Relaxed structures from a DFT study of the gas-phase ligand exchange Rh(acac)(cod) + Al(CH3)3 → Rh(CH3)(cod) + Al(acac)(CH3)2; acac: acetylacetonate, cod: 1,5-cyclooctadiene

They can include metastable forms and fragments. Learned potentials proposed many of the starting structures.

A free molecule (9 C, 15 H and 1 Rh atoms, singlet), relaxed in ωB97X-D3(BJ):
25
pbc="F F F"
Rh -0.878 -0.825 -0.728
C -0.555 -2.7 -1.427
H -1.381 -3.324 -1.025
H 0.395 -3.208 -1.185
H -0.653 -2.677 -2.532
C -1.022 1.368 -0.556
H -1.686 1.684 -1.371
C -1.61 0.77 0.552
H -2.705 0.671 0.548
C -0.949 0.585 1.905
H -0.951 1.534 2.472
H -1.574 -0.116 2.481
C 0.482 0.017 1.814
H 0.707 -0.535 2.739
H 1.221 0.831 1.766
C 0.67 -0.911 0.616
H 0.881 -1.957 0.868
C 1.135 -0.463 -0.657
H 1.677 -1.196 -1.266
C 1.452 0.977 -1.011
H 1.544 1.029 -2.108
H 2.442 1.265 -0.607
C 0.372 1.974 -0.547
H 0.388 2.859 -1.203
H 0.599 2.348 0.462

The products' complex (1 Al, 16 C, 28 H, 2 O and 1 Rh atoms, singlet), relaxed in ωB97X-D3(BJ):
48
pbc="F F F"
Rh 1.316 0.3 -0.448
C -2.644 -1.637 2.329
H -3.36 -0.835 2.569
H -3.09 -2.613 2.56
H -1.756 -1.48 2.961
C -2.238 -1.512 0.885
O -1.744 -0.387 0.55
C -2.414 -2.588 -0.001
H -2.847 -3.513 0.376
C -2.081 -2.504 -1.361
C -2.312 -3.673 -2.278
H -2.824 -4.506 -1.779
H -2.9 -3.338 -3.146
H -1.336 -4.016 -2.656
O -1.568 -1.472 -1.909
C 1.057 0.237 1.709
H 0.464 -0.661 1.902
C 2.401 0.038 1.402
H 2.76 -0.997 1.398
C 3.496 1.084 1.449
H 3.897 1.179 2.476
H 4.332 0.712 0.834
C 3.061 2.46 0.916
H 3.953 3.023 0.601
H 2.602 3.057 1.719
C 2.096 2.365 -0.257
H 2.513 2.579 -1.248
C 0.717 2.412 -0.129
H 0.14 2.708 -1.008
C -0.039 2.493 1.181
H -0.03 3.534 1.555
H -1.092 2.255 0.97
C 0.479 1.531 2.264
H -0.355 1.28 2.939
H 1.237 2.023 2.893
Al -0.966 0.077 -1.087
C 1.211 -1.758 -0.621
H 0.748 -2.172 -1.53
H 0.791 -2.289 0.252
H 2.284 -2.029 -0.673
C -2.164 1.495 -1.734
H -1.876 1.88 -2.727
H -2.235 2.363 -1.058
H -3.187 1.09 -1.831
C 0.815 0.447 -2.495
H 0.188 -0.247 -3.085
H 1.85 0.142 -2.746
H 0.649 1.463 -2.882

An intermediate (1 Al, 16 C, 28 H, 2 O and 1 Rh atoms, singlet), relaxed in ωB97X-D3(BJ):
48
pbc="F F F"
Rh -0.083 1.118 -0.029
C 3.673 -0.118 1.849
H 3.998 -0.912 2.535
H 3.572 0.835 2.388
H 4.449 0.018 1.078
C 2.377 -0.448 1.144
O 1.827 0.516 0.552
C 1.906 -1.789 1.201
H 2.421 -2.45 1.898
C 0.866 -2.351 0.464
C 0.403 -3.752 0.778
H 0.949 -4.202 1.618
H -0.672 -3.721 1.014
H 0.519 -4.379 -0.119
O 0.229 -1.79 -0.498
C -1.055 0.204 1.702
H -0.392 -0.622 1.974
C -0.621 1.483 2.028
H 0.341 1.566 2.547
C -1.48 2.731 2.059
H -2.049 2.784 3.006
H -0.799 3.598 2.062
C -2.423 2.84 0.849
H -2.666 3.899 0.674
H -3.383 2.345 1.056
C -1.808 2.254 -0.418
H -1.552 2.987 -1.191
C -2.002 0.93 -0.851
H -1.905 0.746 -1.925
C -2.774 -0.147 -0.121
H -3.857 -0.042 -0.319
H -2.466 -1.11 -0.557
C -2.493 -0.172 1.389
H -2.69 -1.182 1.78
H -3.177 0.499 1.93
Al 0.726 -0.621 -1.841
C -0.531 -1.053 -3.295
H -0.597 -0.266 -4.067
H -1.557 -1.261 -2.948
H -0.183 -1.969 -3.806
C 2.627 -1.026 -2.185
H 2.873 -0.822 -3.244
H 2.852 -2.093 -2.013
H 3.338 -0.441 -1.577
C 0.694 1.636 -1.941
H 1.03 2.578 -1.467
H -0.059 1.881 -2.703
H 1.605 1.29 -2.462

The reactants' complex (1 Al, 16 C, 28 H, 2 O and 1 Rh atoms, singlet), relaxed in ωB97X-D3(BJ):
48
pbc="F F F"
Rh 0.063 0.857 0.127
C 0.599 0.727 -4.21
H 1.215 -0.137 -4.51
H 1.225 1.628 -4.216
H -0.219 0.82 -4.939
C 0.07 0.468 -2.821
O 0.663 1.027 -1.873
C -1.064 -0.41 -2.694
H -1.612 -0.64 -3.608
C -1.421 -1.096 -1.559
C -2.573 -2.057 -1.554
H -3.313 -1.711 -0.816
H -3.048 -2.146 -2.539
H -2.216 -3.044 -1.225
O -0.791 -1.005 -0.402
C -1.256 1.125 1.741
H -2.144 0.53 1.494
C -0.121 0.417 2.166
H -0.215 -0.671 2.242
C 1.038 1.013 2.939
H 0.76 1.157 3.999
H 1.85 0.269 2.934
C 1.549 2.328 2.322
H 1.062 3.196 2.793
H 2.624 2.437 2.53
C 1.326 2.38 0.816
H 2.227 2.316 0.194
C 0.181 2.935 0.216
H 0.286 3.272 -0.823
C -1.01 3.515 0.953
H -1.816 3.653 0.215
H -0.772 4.522 1.343
C -1.504 2.59 2.075
H -2.58 2.749 2.241
H -1.013 2.834 3.029
Al 0.551 -2.388 0.043
C 2.246 -1.356 0.055
H 2.474 -0.909 -0.928
H 2.329 -0.552 0.806
H 3.066 -2.066 0.273
C 0.473 -3.639 -1.495
H 1.403 -4.238 -1.483
H 0.441 -3.144 -2.483
H -0.357 -4.366 -1.464
C -0.071 -3.159 1.76
H 0.122 -4.247 1.769
H 0.429 -2.748 2.654
H -1.159 -3.035 1.911
